Relaxed structures: Fm-3m Pt(111) on R-3m RbLaS2(0001)

9 cells of Pt(111) on 4 of RbLaS2(0001), with [1-10] along [1-210]; the film is strained by +2.9% and +2.9% in the plane and −3.5% along its normal. The learned potential PET-MAD placed the film on the substrate, for up to three pairs of terminations. DFT then relaxed up to 6 Å on each side of the interface, with the rest of the substrate held and the rest of the film rigid, and the same atoms of each slab alone.

The interface (La12Pt54Rb12S24), relaxed in r2SCAN+rVV10:
102
Lattice="-8.5906 0 0 4.2953 -7.4397 0 0 0 50.4" pbc="T T F"
Rb -2.185 -3.741 7.076
Rb -4.333 -0.021 7.076
S -0.038 -4.979 9.028
S -2.186 -1.259 9.028
S -4.275 -4.946 9.09
S -6.423 -1.226 9.09
La 2.159 -6.192 10.534
La 0.011 -2.472 10.534
La -2.172 -6.21 10.619
La -4.32 -2.49 10.619
S 0.022 -7.424 12.109
S -2.126 -3.704 12.109
S 2.119 -3.734 12.102
S -0.028 -0.014 12.102
Rb -4.295 -4.96 14.343
Rb 0 -4.96 14.343
Rb -6.443 -1.24 14.343
Rb -2.148 -1.24 14.343
S -2.148 -6.2 16.619
S 2.148 -6.2 16.619
S -4.295 -2.48 16.619
S 0 -2.48 16.619
La -2.148 -3.72 18.146
La 2.148 -3.72 18.146
La -4.295 0 18.146
La 0 0 18.146
S -4.295 -4.96 19.673
S 0 -4.96 19.673
S -6.443 -1.24 19.673
S -2.148 -1.24 19.673
Rb -2.148 -6.2 21.95
Rb 2.148 -6.2 21.95
Rb -4.295 -2.48 21.95
Rb 0 -2.48 21.95
S -4.26 -7.418 24.195
S -6.409 -3.696 24.195
S -2.168 -3.73 24.163
S -4.32 -0.012 24.168
La 0.015 -4.949 25.675
La -2.132 -1.23 25.674
La -4.298 -4.96 25.784
La -6.451 -1.244 25.795
S 2.125 -6.214 27.142
S -2.094 -6.172 27.221
S -0.036 -2.501 27.156
S -4.244 -2.448 27.219
Rb 0.096 -7.386 29.324
Rb -2.118 -3.7 29.329
Pt -5.019 -5.423 32.425
Pt -2.149 -5.433 32.438
Pt 0.707 -5.417 32.431
Pt -6.45 -2.947 32.429
Pt -3.593 -2.936 32.44
Pt -0.715 -2.94 32.442
Pt -7.886 -0.46 32.427
Pt -2.15 -0.467 32.43
Pt -5.035 -0.475 32.467
Pt 0.722 -7.08 34.647
Pt 3.582 -7.077 34.645
Pt -3.579 -4.602 34.645
Pt -0.713 -4.603 34.649
Pt 2.152 -4.601 34.646
Pt -2.146 -2.121 34.648
Pt 0.723 -2.116 34.65
Pt -2.154 -7.081 34.66
Pt -5.014 -2.129 34.662
Pt -0.717 -6.252 36.805
Pt 2.145 -6.251 36.803
Pt -3.585 -6.248 36.809
Pt -5.014 -3.775 36.81
Pt -2.151 -3.772 36.804
Pt 0.714 -3.771 36.803
Pt -6.448 -1.291 36.813
Pt -3.581 -1.291 36.806
Pt -0.719 -1.291 36.803
Pt -5.04 -5.41 38.967
Pt -2.176 -5.41 38.967
Pt 0.687 -5.41 38.967
Pt -6.472 -2.93 38.967
Pt -3.608 -2.93 38.967
Pt -0.745 -2.93 38.967
Pt -7.904 -0.45 38.967
Pt -5.04 -0.45 38.967
Pt -2.176 -0.45 38.967
Pt -2.174 -7.062 41.135
Pt 0.69 -7.062 41.135
Pt 3.553 -7.062 41.135
Pt -3.606 -4.582 41.135
Pt -0.742 -4.582 41.135
Pt 2.121 -4.582 41.135
Pt -5.037 -2.102 41.135
Pt -2.174 -2.102 41.135
Pt 0.69 -2.102 41.135
Pt -3.602 -6.234 43.342
Pt -0.738 -6.234 43.342
Pt 2.125 -6.234 43.342
Pt -5.034 -3.754 43.342
Pt -2.17 -3.754 43.342
Pt 0.693 -3.754 43.342
Pt -6.465 -1.274 43.342
Pt -3.602 -1.274 43.342
Pt -0.738 -1.274 43.342

The strained slab of Fm-3m Pt(111) alone (Pt54), relaxed in r2SCAN+rVV10:
54
Lattice="-8.5906 0 0 4.2953 -7.4397 0 0 0 24" pbc="T T F"
Pt -4.99 -5.43 6.56
Pt -2.126 -5.43 6.56
Pt 0.737 -5.43 6.56
Pt -6.421 -2.95 6.56
Pt -3.558 -2.95 6.56
Pt -0.694 -2.95 6.56
Pt -7.853 -0.47 6.56
Pt -4.99 -0.47 6.56
Pt -2.126 -0.47 6.56
Pt -2.117 -7.091 8.772
Pt 0.746 -7.091 8.772
Pt 3.61 -7.091 8.772
Pt -3.549 -4.611 8.772
Pt -0.685 -4.611 8.772
Pt 2.178 -4.611 8.772
Pt -4.981 -2.131 8.772
Pt -2.117 -2.131 8.772
Pt 0.746 -2.131 8.772
Pt -3.553 -6.264 10.925
Pt -0.69 -6.264 10.925
Pt 2.174 -6.264 10.925
Pt -4.985 -3.784 10.925
Pt -2.122 -3.784 10.925
Pt 0.742 -3.784 10.925
Pt -6.417 -1.304 10.925
Pt -3.553 -1.304 10.925
Pt -0.69 -1.304 10.925
Pt -5.004 -5.426 13.086
Pt -2.14 -5.426 13.086
Pt 0.723 -5.426 13.086
Pt -6.435 -2.946 13.086
Pt -3.572 -2.946 13.086
Pt -0.708 -2.946 13.086
Pt -7.867 -0.467 13.086
Pt -5.004 -0.467 13.086
Pt -2.14 -0.467 13.086
Pt -2.138 -7.079 15.254
Pt 0.726 -7.079 15.254
Pt 3.59 -7.079 15.254
Pt -3.569 -4.599 15.254
Pt -0.706 -4.599 15.254
Pt 2.158 -4.599 15.254
Pt -5.001 -2.119 15.254
Pt -2.138 -2.119 15.254
Pt 0.726 -2.119 15.254
Pt -3.565 -6.251 17.461
Pt -0.702 -6.251 17.461
Pt 2.162 -6.251 17.461
Pt -4.997 -3.771 17.461
Pt -2.134 -3.771 17.461
Pt 0.73 -3.771 17.461
Pt -6.429 -1.291 17.461
Pt -3.566 -1.291 17.461
Pt -0.702 -1.291 17.461
